Relaxed surfaces of Ti2Ta2NbC5 (R3m)

Miller indices refer to the conventional cell with roughly a = 3.1 Å, c = 38.3 Å. A slab's termination, or an adsorbate's site, needn't be the most stable one. Unless it was free, the lattice is the bulk crystal's, which may come from another functional.

A (1 0 -1 10) slab with S added as an adsorbate (40 C, 8 Nb, 1 S, 16 Ta and 16 Ti atoms), relaxed in HSE06+D4 with the first 40 atoms held:
81
Lattice="6.2524 0 0 0 15.6073 0 0 0 21.6018" pbc="T T F"
C 0 3.089 6.172
C 3.126 3.089 6.172
C 0 6.224 6.187
C 3.126 6.224 6.187
C 0 9.331 6.241
C 3.126 9.331 6.241
C 0 12.402 6.248
C 3.126 12.402 6.248
C 0 15.506 6.194
C 3.126 15.506 6.194
Nb 1.563 1.476 6.339
Nb 4.689 1.476 6.339
Ti 1.563 13.914 6.348
Ti 4.689 13.914 6.348
Ta 1.563 4.66 6.372
Ta 4.689 4.66 6.372
Ta 1.563 7.815 6.388
Ta 4.689 7.815 6.388
Ti 1.563 10.879 6.38
Ti 4.689 10.879 6.38
C 1.563 1.495 8.447
C 4.689 1.495 8.447
Ta 0 3.059 8.449
Ta 3.126 3.059 8.449
C 1.563 10.86 8.447
C 4.689 10.86 8.447
Ti 0 12.386 8.422
Ti 3.126 12.386 8.422
C 1.563 13.928 8.409
C 4.689 13.928 8.409
Nb 0 15.502 8.419
Nb 3.126 15.502 8.419
C 1.563 4.646 8.468
C 4.689 4.646 8.468
Ta 0 6.23 8.484
Ta 3.126 6.23 8.484
C 1.563 7.785 8.48
C 4.689 7.785 8.48
Ti 0 9.346 8.48
Ti 3.126 9.346 8.48
Ti 4.689 10.839 10.55
Ta 1.563 1.471 10.567
Ta 4.689 1.478 10.559
Ta 1.563 4.681 10.607
Ta 4.689 4.668 10.588
Ti 4.689 7.769 10.599
C 0 9.315 10.618
C 3.126 9.315 10.618
Ti 1.563 10.826 10.558
C 0 12.363 10.607
C 3.126 12.363 10.607
Nb 1.563 13.926 10.559
Nb 4.689 13.939 10.558
C 0.003 3.062 10.686
C 3.123 3.062 10.686
C 3.129 6.234 10.683
C 6.25 6.234 10.683
Ti 1.563 7.768 10.654
C 0.001 15.518 10.681
C 3.125 15.518 10.681
Ti 3.167 9.322 12.644
Ti 6.211 9.322 12.644
Ta 0.004 3.084 12.725
Ta 3.122 3.084 12.725
Ti 3.154 6.238 12.738
Ti 6.224 6.238 12.738
C 1.563 7.782 12.7
Nb 0.005 12.358 12.669
Nb 3.121 12.357 12.669
Ta 3.127 15.509 12.719
Ta 6.251 15.509 12.719
C 1.563 4.607 12.829
C 4.689 7.766 12.771
C 1.563 10.828 12.786
C 4.689 10.81 12.78
C 1.563 1.496 12.901
C 4.689 1.495 12.911
C 4.689 4.655 12.865
C 1.563 13.96 12.881
C 4.689 13.952 12.877
S 1.562 7.387 14.409

A (1 0 -1 10) slab (20 C, 4 Nb, 8 Ta and 8 Ti atoms), relaxed in RPBE with the first 20 atoms held:
40
Lattice="3.148 0 0 0 15.7121 0 0 0 21.6465" pbc="T T F"
C 1.574 1.501 6.148
C 1.574 4.663 6.18
C 1.574 7.798 6.231
C 1.574 10.884 6.233
C 1.574 14.051 6.16
Ta 0 3.1 6.332
Ti 0 6.286 6.344
Ti 0 9.343 6.377
Nb 0 12.433 6.382
Ta 0 15.605 6.359
C 0 3.096 8.442
Ta 1.574 4.692 8.424
C 0 6.259 8.427
Ti 1.574 7.83 8.427
Ta 1.574 1.497 8.461
C 0 9.355 8.46
Ti 1.574 10.891 8.485
C 0 12.443 8.499
Nb 1.574 14.025 8.491
C 0 15.632 8.465
Ta 0 3.089 10.627
Ta 0 6.268 10.601
Ti 0 9.409 10.607
Nb 0 15.596 10.646
C 1.574 1.503 10.724
C 1.574 4.682 10.709
C 1.574 7.845 10.679
C 1.574 10.921 10.675
Ti 0 12.466 10.652
C 1.574 14.012 10.723
Ti 1.574 10.956 12.749
Nb 1.574 1.477 12.799
Ta 1.574 4.687 12.787
Ta 1.574 7.871 12.76
Ti 1.574 14.01 12.779
C 0 9.397 12.91
C 0 12.484 12.89
C 0 15.607 12.944
C 0 3.102 12.975
C 0 6.264 12.966

A (1 0 -1 10) slab (20 C, 4 Nb, 8 Ta and 8 Ti atoms), relaxed in RPBE with the first 20 atoms held:
40
Lattice="3.148 0 0 0 15.7121 0 0 0 21.6465" pbc="T T F"
C 0 3.103 6.161
C 0 6.262 6.175
C 0 9.392 6.227
C 0 12.484 6.235
C 0 15.609 6.185
Nb 1.574 1.482 6.34
Ti 1.574 14.009 6.349
Ta 1.574 4.686 6.369
Ta 1.574 7.865 6.387
Ti 1.574 10.951 6.379
Ti 0 12.468 8.438
C 1.574 14.02 8.424
Nb 0 15.602 8.432
C 1.574 1.497 8.457
Ta 0 3.074 8.461
C 1.574 4.673 8.481
Ta 0 6.269 8.499
C 1.574 7.836 8.496
Ti 0 9.406 8.495
C 1.574 10.932 8.462
Ta 1.574 1.481 10.616
Ti 1.574 10.888 10.621
Nb 1.574 14.024 10.617
C 0 3.083 10.738
Ta 1.574 4.705 10.654
C 0 6.27 10.719
Ti 1.574 7.828 10.659
C 0 9.367 10.678
C 0 12.436 10.68
C 0 15.621 10.741
Ta 0 3.105 12.808
Ti 0 6.283 12.783
Ti 0 9.335 12.75
Nb 0 12.427 12.767
Ta 0 15.607 12.807
C 1.574 4.668 12.946
C 1.574 7.798 12.892
C 1.574 10.879 12.903
C 1.574 1.503 12.994
C 1.574 14.048 12.986

A (1 0 -1 10) slab with N added as an adsorbate (40 C, 1 N, 8 Nb, 16 Ta and 16 Ti atoms), relaxed in RPBE with the first 40 atoms held:
81
Lattice="6.296 0 0 0 15.7121 0 0 0 21.6465" pbc="T T F"
C 1.574 1.501 6.148
C 4.722 1.501 6.148
C 1.574 4.663 6.18
C 4.722 4.663 6.18
C 1.574 7.798 6.231
C 4.722 7.798 6.231
C 1.574 10.884 6.233
C 4.722 10.884 6.233
C 1.574 14.051 6.16
C 4.722 14.051 6.16
Ta 0 3.1 6.332
Ta 3.148 3.1 6.332
Ti 0 6.286 6.344
Ti 3.148 6.286 6.344
Ti 0 9.343 6.377
Ti 3.148 9.343 6.377
Nb 0 12.433 6.382
Nb 3.148 12.433 6.382
Ta 0 15.605 6.359
Ta 3.148 15.605 6.359
C 0 3.096 8.442
C 3.148 3.096 8.442
Ta 1.574 4.692 8.424
Ta 4.722 4.692 8.424
C 0 6.259 8.427
C 3.148 6.259 8.427
Ti 1.574 7.83 8.427
Ti 4.722 7.83 8.427
Ta 1.574 1.497 8.461
Ta 4.722 1.497 8.461
C 0 9.355 8.46
C 3.148 9.355 8.46
Ti 1.574 10.891 8.485
Ti 4.722 10.891 8.485
C 0 12.443 8.499
C 3.148 12.443 8.499
Nb 1.574 14.025 8.491
Nb 4.722 14.025 8.491
C 0 15.632 8.465
C 3.148 15.632 8.465
Ta 3.148 3.077 10.631
Ta 0 6.268 10.591
Ta 3.148 6.278 10.589
Ti 0 9.399 10.596
Ti 3.148 9.405 10.599
Ti 3.148 12.457 10.635
Nb 0 15.631 10.626
C 1.583 1.504 10.725
C 4.713 1.504 10.725
Ta 0 3.058 10.651
C 1.574 4.682 10.698
C 4.722 4.682 10.698
C 1.574 7.841 10.67
C 4.722 7.841 10.67
C 1.575 10.911 10.663
C 4.721 10.911 10.663
Ti 0 12.461 10.651
C 1.572 14.012 10.722
C 4.724 14.012 10.722
Nb 3.148 15.614 10.66
Ti 1.568 10.922 12.737
Ti 4.728 10.922 12.737
Ta 1.567 4.7 12.774
Ta 4.729 4.7 12.774
Ta 1.574 7.858 12.752
Ta 4.722 7.858 12.752
Ti 1.609 13.933 12.768
Ti 4.687 13.933 12.768
Nb 1.619 1.506 12.863
Nb 4.677 1.506 12.863
C 0 3.166 12.921
C 0 9.388 12.9
C 3.148 9.384 12.901
C 0 12.442 12.869
C 3.148 12.468 12.888
C 3.148 3.079 12.972
C 0 6.269 12.954
C 3.148 6.261 12.957
C 3.148 15.605 12.968
C 0 15.468 13.3
N 0 0.736 14.162

A (1 0 -1 10) slab with N added as an adsorbate (40 C, 1 N, 8 Nb, 16 Ta and 16 Ti atoms), relaxed in RPBE with the first 40 atoms held:
81
Lattice="6.296 0 0 0 15.7121 0 0 0 21.6465" pbc="T T F"
C 0 3.103 6.161
C 3.148 3.103 6.161
C 0 6.262 6.175
C 3.148 6.262 6.175
C 0 9.392 6.227
C 3.148 9.392 6.227
C 0 12.484 6.235
C 3.148 12.484 6.235
C 0 15.609 6.185
C 3.148 15.609 6.185
Nb 1.574 1.482 6.34
Nb 4.722 1.482 6.34
Ti 1.574 14.009 6.349
Ti 4.722 14.009 6.349
Ta 1.574 4.686 6.369
Ta 4.722 4.686 6.369
Ta 1.574 7.865 6.387
Ta 4.722 7.865 6.387
Ti 1.574 10.951 6.379
Ti 4.722 10.951 6.379
Ti 0 12.468 8.438
Ti 3.148 12.468 8.438
C 1.574 14.02 8.424
C 4.722 14.02 8.424
Nb 0 15.602 8.432
Nb 3.148 15.602 8.432
C 1.574 1.497 8.457
C 4.722 1.497 8.457
Ta 0 3.074 8.461
Ta 3.148 3.074 8.461
C 1.574 4.673 8.481
C 4.722 4.673 8.481
Ta 0 6.269 8.499
Ta 3.148 6.269 8.499
C 1.574 7.836 8.496
C 4.722 7.836 8.496
Ti 0 9.406 8.495
Ti 3.148 9.406 8.495
C 1.574 10.932 8.462
C 4.722 10.932 8.462
Ta 1.574 1.475 10.608
Ta 4.722 1.479 10.604
Ti 1.574 7.824 10.639
Ti 1.574 10.888 10.619
Ti 4.722 10.898 10.602
Nb 1.574 14.019 10.608
Nb 4.722 14.02 10.61
C 3.149 3.077 10.731
C 6.295 3.077 10.731
Ta 1.574 4.717 10.682
Ta 4.722 4.711 10.651
C 3.152 6.273 10.729
C 6.292 6.273 10.729
Ti 4.722 7.822 10.655
C 0.003 9.371 10.677
C 3.145 9.371 10.677
C 0.001 12.446 10.671
C 3.147 12.446 10.671
C 0.001 15.616 10.736
C 3.147 15.616 10.736
Ti 3.203 9.406 12.734
Ti 6.241 9.406 12.734
Ta 0.008 3.076 12.8
Ta 3.14 3.076 12.8
Ti 3.224 6.251 12.834
Ti 6.22 6.251 12.834
Nb 0.006 12.45 12.761
Nb 3.142 12.45 12.761
Ta 3.149 15.603 12.8
Ta 6.295 15.603 12.8
C 1.574 4.572 12.904
C 4.722 7.803 12.884
C 1.574 10.891 12.9
C 4.722 10.885 12.907
C 1.574 1.488 12.994
C 4.722 1.492 12.998
C 4.722 4.675 12.955
C 1.574 14.044 12.986
C 4.722 14.048 12.982
C 1.574 7.856 13.083
N 1.574 6.939 14.004

A (1 0 -1 10) slab with N added as an adsorbate (40 C, 1 N, 8 Nb, 16 Ta and 16 Ti atoms), relaxed in RPBE with the first 40 atoms held:
81
Lattice="6.296 0 0 0 15.7121 0 0 0 21.6465" pbc="T T F"
C 1.574 1.501 6.148
C 4.722 1.501 6.148
C 1.574 4.663 6.18
C 4.722 4.663 6.18
C 1.574 7.798 6.231
C 4.722 7.798 6.231
C 1.574 10.884 6.233
C 4.722 10.884 6.233
C 1.574 14.051 6.16
C 4.722 14.051 6.16
Ta 0 3.1 6.332
Ta 3.148 3.1 6.332
Ti 0 6.286 6.344
Ti 3.148 6.286 6.344
Ti 0 9.343 6.377
Ti 3.148 9.343 6.377
Nb 0 12.433 6.382
Nb 3.148 12.433 6.382
Ta 0 15.605 6.359
Ta 3.148 15.605 6.359
C 0 3.096 8.442
C 3.148 3.096 8.442
Ta 1.574 4.692 8.424
Ta 4.722 4.692 8.424
C 0 6.259 8.427
C 3.148 6.259 8.427
Ti 1.574 7.83 8.427
Ti 4.722 7.83 8.427
Ta 1.574 1.497 8.461
Ta 4.722 1.497 8.461
C 0 9.355 8.46
C 3.148 9.355 8.46
Ti 1.574 10.891 8.485
Ti 4.722 10.891 8.485
C 0 12.443 8.499
C 3.148 12.443 8.499
Nb 1.574 14.025 8.491
Nb 4.722 14.025 8.491
C 0 15.632 8.465
C 3.148 15.632 8.465
Ta 0.001 3.094 10.618
Ta 3.146 3.089 10.621
Ta 0.002 6.267 10.596
Ta 3.151 6.268 10.596
Ti 0.003 9.408 10.604
Ti 3.142 9.402 10.593
Ti 0.016 12.457 10.609
Nb 0.007 15.594 10.639
Nb 3.141 15.588 10.632
C 1.575 1.506 10.717
C 4.722 1.505 10.719
C 1.576 4.684 10.703
C 4.722 4.682 10.702
C 1.574 7.835 10.671
C 4.724 7.834 10.673
C 1.57 10.917 10.681
C 4.727 10.914 10.667
Ti 3.143 12.463 10.682
C 1.564 14.011 10.738
C 4.731 14.011 10.722
Ti 4.665 10.9 12.729
Nb 1.572 1.503 12.79
Nb 4.728 1.492 12.789
Ta 1.576 4.681 12.78
Ta 4.722 4.68 12.78
Ta 1.57 7.84 12.754
Ta 4.729 7.85 12.755
Ti 1.62 10.866 12.794
C 3.241 12.48 12.839
Ti 1.607 14.117 12.837
Ti 4.659 14.071 12.765
C 0.005 9.377 12.91
C 3.149 9.385 12.92
C 0.003 15.623 12.949
C 0 3.105 12.965
C 3.147 3.105 12.976
C -0.001 6.257 12.953
C 3.147 6.257 12.976
C 3.146 15.616 12.96
C 6.242 12.481 13.199
N 0.919 12.49 14.041

A (1 0 -1 10) slab (40 C, 8 Nb, 16 Ta and 16 Ti atoms), relaxed in RPBE with the first 40 atoms held:
80
Lattice="6.296 0 0 0 15.7121 0 0 0 21.6465" pbc="T T F"
C 1.574 1.501 6.148
C 4.722 1.501 6.148
C 1.574 4.663 6.18
C 4.722 4.663 6.18
C 1.574 7.798 6.231
C 4.722 7.798 6.231
C 1.574 10.884 6.233
C 4.722 10.884 6.233
C 1.574 14.051 6.16
C 4.722 14.051 6.16
Ta 0 3.1 6.332
Ta 3.148 3.1 6.332
Ti 0 6.286 6.344
Ti 3.148 6.286 6.344
Ti 0 9.343 6.377
Ti 3.148 9.343 6.377
Nb 0 12.433 6.382
Nb 3.148 12.433 6.382
Ta 0 15.605 6.359
Ta 3.148 15.605 6.359
C 0 3.096 8.442
C 3.148 3.096 8.442
Ta 1.574 4.692 8.424
Ta 4.722 4.692 8.424
C 0 6.259 8.427
C 3.148 6.259 8.427
Ti 1.574 7.83 8.427
Ti 4.722 7.83 8.427
Ta 1.574 1.497 8.461
Ta 4.722 1.497 8.461
C 0 9.355 8.46
C 3.148 9.355 8.46
Ti 1.574 10.891 8.485
Ti 4.722 10.891 8.485
C 0 12.443 8.499
C 3.148 12.443 8.499
Nb 1.574 14.025 8.491
Nb 4.722 14.025 8.491
C 0 15.632 8.465
C 3.148 15.632 8.465
Ta 0 3.085 10.625
Ta 3.148 3.086 10.625
Ta 0 6.269 10.599
Ta 3.148 6.269 10.599
Ti 0 9.41 10.603
Ti 3.148 9.41 10.603
Ti 0 12.464 10.649
Ti 3.148 12.463 10.65
Nb 0 15.591 10.643
Nb 3.148 15.59 10.642
C 1.574 1.499 10.724
C 4.722 1.499 10.724
C 1.574 4.68 10.707
C 4.722 4.68 10.707
C 1.574 7.842 10.676
C 4.722 7.842 10.676
C 1.574 10.919 10.672
C 4.722 10.919 10.672
C 1.574 14.01 10.722
C 4.722 14.01 10.722
Ti 1.574 10.954 12.748
Ti 4.722 10.954 12.748
Nb 1.574 1.473 12.797
Nb 4.722 1.473 12.797
Ta 1.574 4.685 12.784
Ta 4.722 4.685 12.784
Ta 1.574 7.87 12.758
Ta 4.722 7.87 12.758
Ti 1.574 14.006 12.778
Ti 4.722 14.006 12.778
C 0 9.395 12.908
C 3.148 9.395 12.908
C 0 12.481 12.891
C 3.148 12.481 12.891
C 0 15.604 12.943
C 3.148 15.604 12.944
C 0 3.102 12.975
C 3.148 3.101 12.974
C 0 6.262 12.964
C 3.148 6.262 12.964

A (1 0 -1 10) slab with Cl added as an adsorbate (40 C, 1 Cl, 8 Nb, 16 Ta and 16 Ti atoms), relaxed in r2SCAN with the first 40 atoms held:
81
Lattice="6.2524 0 0 0 15.6073 0 0 0 21.6018" pbc="T T F"
C 1.563 1.498 6.156
C 4.689 1.498 6.156
C 1.563 4.636 6.191
C 4.689 4.636 6.191
C 1.563 7.748 6.245
C 4.689 7.748 6.245
C 1.563 10.812 6.244
C 4.689 10.812 6.244
C 1.563 13.965 6.165
C 4.689 13.965 6.165
Ta 0 3.085 6.332
Ta 3.126 3.085 6.332
Ti 0 6.25 6.345
Ti 3.126 6.25 6.345
Ti 0 9.282 6.378
Ti 3.126 9.282 6.378
Nb 0 12.352 6.377
Nb 3.126 12.352 6.377
Ta 0 15.507 6.357
Ta 3.126 15.507 6.357
Ta 1.563 1.493 8.444
Ta 4.689 1.493 8.444
C 0 3.081 8.425
C 3.126 3.081 8.425
Ta 1.563 4.665 8.409
Ta 4.689 4.665 8.409
C 0 6.22 8.413
C 3.126 6.22 8.413
Ti 1.563 7.781 8.413
Ti 4.689 7.781 8.413
C 0 9.295 8.446
C 3.126 9.295 8.446
C 0 15.537 8.446
C 3.126 15.537 8.446
Ti 1.563 10.82 8.471
Ti 4.689 10.82 8.471
C 0 12.362 8.484
C 3.126 12.362 8.484
Nb 1.563 13.937 8.474
Nb 4.689 13.937 8.474
Ta 0.035 3.097 10.607
Ta 3.091 3.097 10.607
Ta 0.024 6.204 10.581
Ta 3.102 6.204 10.581
C 4.689 7.784 10.643
Ti 0.003 9.347 10.572
Ti 3.123 9.347 10.572
C 1.563 10.846 10.644
C 4.689 10.847 10.641
Ti 0.002 12.382 10.622
Ti 3.124 12.382 10.622
Nb 0.008 15.488 10.608
Nb 3.118 15.488 10.608
C 1.563 1.498 10.702
C 4.689 1.507 10.693
C 4.689 4.648 10.684
C 1.563 4.655 10.705
C 1.563 7.788 10.65
C 1.563 13.912 10.699
C 4.689 13.92 10.694
Nb 4.689 1.466 12.742
Ta 4.689 4.656 12.747
Ta 1.563 7.823 12.717
Ta 4.689 7.816 12.696
Ti 1.563 10.882 12.705
Ti 4.689 10.881 12.702
Ti 1.563 13.91 12.739
Ti 4.689 13.912 12.735
Nb 1.563 1.458 12.764
C 0 9.331 12.844
C 3.126 9.331 12.844
C 0 12.395 12.832
C 3.127 12.395 12.832
C 3.137 3.075 12.886
C 6.241 3.075 12.886
C 3.137 6.232 12.88
C 6.242 6.232 12.88
C 0 15.497 12.889
C 3.126 15.497 12.889
Ta 1.563 4.658 12.987
Cl 1.563 4.643 15.377
